Relaxed structures from a DFT study of a free-standing (011) film of 3 cation layers cut from polar orthorhombic (Pca21) ZrO2; polar axis c, bare, faces named by its polarization as cut

They can include metastable forms, forms that only their symmetry keeps from distorting, and reference structures, such as a clean host or a free molecule. Many lattices were held, and may come from another functional. Learned potentials proposed many of the starting structures, and made any amorphous part.

A film (12 O and 6 Zr atoms), relaxed in r2SCAN+rVV10:
18
Lattice="5.2732 0 0 0 7.1749 0 0 0 19.1" pbc="T T F"
O 0.517 5.617 7.004
O 1.418 2.014 7.228
O 4.181 2.052 7.202
Zr 0.158 0.319 7.67
Zr 0.179 3.737 7.681
Zr 2.844 1.997 8.735
O 3.807 7.041 8.7
O 3.909 4.223 8.806
O 1.378 0.4 9.328
O 1.425 3.642 9.318
O 4.546 2.012 9.924
Zr 2.727 5.614 10.105
Zr 5.262 3.633 11.024
O 0.827 5.614 11.03
Zr 0.019 0.444 11.061
O 3.471 4.281 11.401
O 3.476 6.982 11.356
O 0.565 2.048 12.096

A film (12 O and 6 Zr atoms), relaxed in r2SCAN+rVV10:
18
Lattice="5.2732 0 0 0 7.1749 0 0 0 19.1" pbc="T T F"
O 0.495 5.55 7.002
O 1.381 1.896 7.281
O 4.139 2.11 7.283
Zr 0.11 0.241 7.666
Zr 0.215 3.688 7.777
O 3.683 7.006 8.601
Zr 2.806 1.791 8.788
O 4.204 4.378 9.091
O 1.569 3.581 9.347
O 1.287 0.265 9.351
O 4.547 1.97 9.924
Zr 2.734 5.542 10.198
Zr 5.226 3.643 11.033
Zr 0.046 0.426 11.119
O 0.845 5.57 11.148
O 3.462 7.019 11.318
O 3.47 4.28 11.558
O 0.581 2.035 12.098

A film (12 O and 6 Zr atoms), relaxed in r2SCAN+rVV10:
18
Lattice="5.2732 0 0 0 7.1749 0 0 0 19.2" pbc="T T F"
O 4.606 5.198 6.994
O 1.709 2.286 7.448
O 4.438 1.539 7.828
Zr 0.255 3.572 7.923
Zr 5.243 6.756 7.972
O 1.442 5.309 8.289
Zr 2.812 1.796 9.064
O 3.947 3.696 9.349
O 3.96 6.617 9.527
O 1.293 0.354 9.673
O 1.309 3.273 9.852
Zr 2.443 5.173 10.136
O 3.813 1.661 10.912
Zr 0.011 0.214 11.228
Zr 5.001 3.398 11.278
O 0.817 5.431 11.372
O 3.546 4.683 11.752
O 0.649 1.771 12.206
